Relaxed structures: Im-3m Li(100) on I4/mmm HfH2(112)

12 cells of Li(100) on 9 of HfH2(112), with [001] along [3-51]; the film is strained by +1.3% and −2.6% in the plane and +1.6% along its normal. The learned potential PET-MAD placed the film on the substrate, for up to three pairs of terminations. DFT then relaxed up to 6 Å on each side of the interface, with the rest of the substrate held and the rest of the film rigid, and the same atoms of each slab alone.

The interface (H126Hf63Li84), relaxed in r2SCAN+rVV10:
273
Lattice="3.2549 9.7581 0 -13.0194 4.879 0 0 0 35.84" pbc="T T F"
H -0.545 1.188 6.946
H -7.052 3.681 6.936
H -3.797 3.681 6.936
H -0.543 3.681 6.936
H -10.31 6.067 6.946
H -7.055 6.067 6.946
H -3.8 6.067 6.946
H -0.545 6.067 6.946
H -10.307 8.56 6.936
H -7.052 8.56 6.936
H -3.797 8.56 6.936
H -0.543 8.56 6.936
H 2.712 8.56 6.936
H -10.31 10.946 6.946
H -7.055 10.946 6.946
H -3.8 10.946 6.946
H -0.545 10.946 6.946
H -7.052 13.439 6.936
Hf -11.902 4.872 7.351
Hf -8.647 4.872 7.351
Hf -5.392 4.872 7.351
Hf -2.137 4.872 7.351
Hf 1.118 4.872 7.351
Hf -8.647 9.751 7.351
Hf -5.392 9.751 7.351
Hf -2.137 9.751 7.351
Hf 1.118 9.751 7.351
Hf -3.974 2.44 8.608
Hf -0.719 2.44 8.608
Hf -10.483 7.319 8.608
Hf -7.228 7.319 8.608
Hf -3.974 7.319 8.608
Hf -0.719 7.319 8.608
Hf -10.483 12.198 8.608
Hf -7.228 12.198 8.608
Hf -3.974 12.198 8.608
H -2.338 1.289 8.759
H -8.847 3.587 8.763
H -5.592 3.587 8.763
H -2.338 3.587 8.763
H 0.917 3.587 8.763
H -12.103 6.168 8.759
H -8.848 6.168 8.759
H -5.593 6.168 8.759
H -2.338 6.168 8.759
H 0.917 6.168 8.759
H -8.847 8.466 8.763
H -5.592 8.466 8.763
H -2.338 8.466 8.763
H 0.917 8.466 8.763
H -8.848 11.047 8.759
H -5.593 11.047 8.759
H -2.338 11.047 8.759
H -8.847 13.345 8.763
H -0.868 1.25 10.304
H -7.379 3.629 10.306
H -4.124 3.629 10.306
H -0.869 3.629 10.306
Hf -12.254 4.879 10.342
Hf -9 4.879 10.342
Hf -5.745 4.879 10.342
Hf -2.49 4.879 10.342
Hf 0.765 4.879 10.342
H -10.633 6.129 10.304
H -7.378 6.129 10.304
H -4.123 6.129 10.304
H -0.868 6.129 10.304
H -10.634 8.508 10.306
H -7.379 8.508 10.306
H -4.124 8.508 10.306
H -0.869 8.508 10.306
H 2.386 8.508 10.306
Hf -9 9.758 10.342
Hf -5.745 9.758 10.342
Hf -2.49 9.758 10.342
Hf 0.765 9.758 10.342
H -10.633 11.008 10.304
H -7.378 11.008 10.304
H -4.123 11.008 10.304
H -0.868 11.008 10.304
H -7.379 13.387 10.306
H -2.652 1.22 11.927
Hf -4.279 2.439 11.927
Hf -1.025 2.439 11.927
H -9.162 3.659 11.927
H -5.907 3.659 11.927
H -2.652 3.659 11.927
H 0.603 3.659 11.927
H -12.417 6.099 11.927
H -9.162 6.099 11.927
H -5.907 6.099 11.927
H -2.652 6.099 11.927
H 0.603 6.099 11.927
Hf -10.789 7.319 11.927
Hf -7.534 7.319 11.927
Hf -4.279 7.319 11.927
Hf -1.024 7.319 11.927
Hf 2.23 7.319 11.927
H -9.162 8.538 11.927
H -5.907 8.538 11.927
H -2.652 8.538 11.927
H 0.603 8.538 11.927
H -9.162 10.978 11.927
H -5.907 10.978 11.927
H -2.652 10.978 11.927
Hf -7.534 12.198 11.927
Hf -4.279 12.198 11.927
H -9.162 13.417 11.927
Hf -12.579 4.875 13.523
Hf -9.316 4.875 13.527
Hf -6.067 4.876 13.541
Hf -2.818 4.881 13.526
Hf 0.439 4.881 13.525
Hf -9.322 9.751 13.526
Hf -6.07 9.752 13.527
Hf -2.818 9.756 13.539
Hf 0.431 9.754 13.524
H -1.183 1.225 13.551
H -7.681 3.637 13.574
H -4.432 3.64 13.569
H -1.178 3.645 13.556
H -10.939 6.106 13.554
H -7.683 6.111 13.571
H -4.436 6.116 13.57
H -1.183 6.121 13.569
H -10.94 8.516 13.561
H -7.685 8.506 13.575
H -4.431 8.517 13.576
H -1.183 8.516 13.573
H 2.074 8.522 13.561
H -10.944 10.99 13.556
H -7.689 10.986 13.552
H -4.435 10.99 13.568
H -1.184 10.992 13.564
H -7.683 13.401 13.558
H -2.921 1.222 15.166
H 0.338 1.216 15.171
Hf -4.554 2.435 15.23
Hf -1.296 2.431 15.196
H -9.429 3.638 15.162
H -2.921 3.646 15.167
H 0.338 3.644 15.162
H -6.175 3.664 15.208
H -9.422 6.089 15.179
H -6.165 6.068 15.222
H -2.918 6.104 15.184
H 0.328 6.101 15.172
Hf -11.057 7.303 15.211
Hf -7.8 7.295 15.247
Hf -4.551 7.313 15.235
Hf -1.302 7.324 15.243
Hf 1.949 7.315 15.214
H -9.424 8.514 15.165
H -6.179 8.522 15.182
H 0.328 8.532 15.175
H -2.928 8.556 15.213
H -9.437 10.975 15.166
H -6.173 10.978 15.17
H -2.919 10.962 15.207
Hf -7.814 12.188 15.201
Hf -4.548 12.187 15.237
H -9.438 13.405 15.168
Hf -12.771 4.871 16.732
Hf -9.524 4.851 16.724
Hf -2.987 4.871 16.729
Hf 0.253 4.867 16.717
Hf -9.529 9.738 16.713
Hf -6.288 9.75 16.729
Hf 0.258 9.763 16.728
H -1.351 1.192 16.807
H -7.872 3.671 16.84
H -4.589 3.669 16.838
H -1.346 3.682 16.792
Hf -6.244 4.85 16.813
H -4.602 6.05 16.845
H -11.118 6.06 16.823
H 1.887 6.061 16.818
H -11.126 8.546 16.821
H -4.625 8.581 16.832
H 1.889 8.557 16.826
Hf -3.014 9.77 16.804
H -7.897 10.93 16.791
H -4.639 10.947 16.836
H -1.353 10.949 16.835
H -7.882 13.427 16.812
H -7.866 6.04 16.859
H -1.348 6.071 16.854
H -7.884 8.545 16.853
H -1.361 8.576 16.856
Li -8.039 12.133 18.146
Li -4.532 2.403 18.249
Li -1.262 2.477 18.151
Li -10.954 7.33 18.22
Li -4.605 7.332 18.169
Li 1.684 7.28 18.213
Li -4.746 12.209 18.249
Li -7.789 7.246 18.303
Li -1.475 7.372 18.295
Li -11.205 4.806 19.437
Li 1.983 9.793 19.439
Li -3.94 5.35 19.601
Li -5.452 9.222 19.634
Li -1.101 5.054 19.666
Li -8.237 9.569 19.663
Li -8.533 4.961 19.818
Li -11.162 9.747 19.803
Li -0.693 9.659 19.815
Li -3.321 10.663 20.107
Li -5.968 3.84 20.155
Li 0.456 2.044 20.503
Li -2.681 2.725 20.476
Li -6.573 11.872 20.466
Li -9.705 12.553 20.517
Li -6.425 6.687 21.324
Li -2.827 7.876 21.282
Li 0.513 7.207 21.498
Li -9.762 7.406 21.505
Li -4.688 1.817 22.128
Li -7.827 3.002 22.142
Li -1.404 0.531 22.166
Li -0.329 4.01 22.205
Li -11.08 4.317 22.163
Li -8.888 10.597 22.218
Li -3.498 4.987 22.252
Li -5.725 9.612 22.277
Li -2.445 2.828 23.786
Li -5.7 4.048 23.786
Li -8.955 5.268 23.786
Li -1.36 6.081 23.786
Li -12.21 6.487 23.786
Li -4.615 7.3 23.786
Li -7.87 8.52 23.786
Li -0.275 9.333 23.786
Li -11.125 9.74 23.786
Li -3.53 10.553 23.786
Li -6.785 11.773 23.786
Li -10.04 12.993 23.786
Li -1.361 0.594 25.496
Li -4.616 1.814 25.496
Li -7.871 3.034 25.496
Li -0.276 3.847 25.496
Li -11.126 4.253 25.496
Li -3.531 5.066 25.496
Li -6.786 6.286 25.496
Li 0.809 7.099 25.496
Li -10.041 7.506 25.496
Li -2.446 8.319 25.496
Li -5.701 9.539 25.496
Li -8.956 10.759 25.496
Li -2.444 2.834 27.204
Li -5.699 4.054 27.204
Li -8.954 5.274 27.204
Li -1.359 6.087 27.204
Li -12.208 6.494 27.204
Li -4.614 7.307 27.204
Li -7.869 8.527 27.204
Li -0.274 9.34 27.204
Li -11.123 9.746 27.204
Li -3.529 10.559 27.204
Li -6.784 11.779 27.204
Li -10.039 12.999 27.204
Li -1.359 0.598 29.078
Li -4.614 1.818 29.078
Li -7.869 3.038 29.078
Li -0.275 3.851 29.078
Li -11.124 4.257 29.078
Li -3.529 5.07 29.078
Li -6.784 6.29 29.078
Li 0.811 7.103 29.078
Li -10.039 7.51 29.078
Li -2.444 8.323 29.078
Li -5.699 9.543 29.078
Li -8.954 10.763 29.078

The strained slab of Im-3m Li(100) alone (Li84), relaxed in r2SCAN+rVV10:
84
Lattice="3.2549 9.7581 0 -13.0194 4.879 0 0 0 24" pbc="T T F"
Li -1.344 0.601 6.708
Li -4.599 1.821 6.708
Li -7.854 3.04 6.708
Li -0.259 3.853 6.708
Li -11.109 4.26 6.708
Li -3.514 5.073 6.708
Li -6.769 6.293 6.708
Li 0.826 7.106 6.708
Li -10.024 7.513 6.708
Li -2.429 8.326 6.708
Li -5.684 9.546 6.708
Li -8.939 10.765 6.708
Li -2.429 2.837 8.582
Li -5.684 4.057 8.582
Li -8.938 5.276 8.582
Li -1.344 6.09 8.582
Li -12.193 6.496 8.582
Li -4.599 7.309 8.582
Li -7.853 8.529 8.582
Li -0.259 9.342 8.582
Li -11.108 9.749 8.582
Li -3.514 10.562 8.582
Li -6.769 11.782 8.582
Li -10.023 13.001 8.582
Li -1.345 0.597 10.291
Li -4.6 1.817 10.291
Li -7.854 3.037 10.291
Li -0.26 3.85 10.291
Li -11.109 4.256 10.291
Li -3.515 5.069 10.291
Li -6.769 6.289 10.291
Li 0.825 7.102 10.291
Li -10.024 7.509 10.291
Li -2.43 8.322 10.291
Li -5.684 9.542 10.291
Li -8.939 10.762 10.291
Li -2.43 2.831 12.001
Li -5.684 4.051 12.001
Li -8.939 5.27 12.001
Li -1.345 6.083 12.001
Li -12.194 6.49 12.001
Li -4.599 7.303 12.001
Li -7.854 8.523 12.001
Li -0.26 9.336 12.001
Li -11.109 9.743 12.001
Li -3.514 10.556 12.001
Li -6.769 11.776 12.001
Li -10.024 12.995 12.001
Li -1.346 0.597 13.71
Li -4.6 1.817 13.71
Li -7.855 3.036 13.71
Li -0.261 3.849 13.71
Li -11.11 4.256 13.71
Li -3.515 5.069 13.71
Li -6.77 6.289 13.71
Li 0.824 7.102 13.71
Li -10.025 7.509 13.71
Li -2.43 8.322 13.71
Li -5.685 9.542 13.71
Li -8.94 10.761 13.71
Li -2.428 2.837 15.418
Li -5.683 4.057 15.418
Li -8.938 5.277 15.418
Li -1.343 6.09 15.418
Li -12.193 6.496 15.418
Li -4.598 7.309 15.418
Li -7.853 8.529 15.418
Li -0.258 9.342 15.418
Li -11.108 9.749 15.418
Li -3.513 10.562 15.418
Li -6.768 11.782 15.418
Li -10.023 13.002 15.418
Li -1.344 0.601 17.292
Li -4.599 1.82 17.292
Li -7.854 3.04 17.292
Li -0.259 3.853 17.292
Li -11.109 4.26 17.292
Li -3.514 5.073 17.292
Li -6.769 6.293 17.292
Li 0.826 7.106 17.292
Li -10.024 7.513 17.292
Li -2.429 8.326 17.292
Li -5.684 9.546 17.292
Li -8.939 10.765 17.292
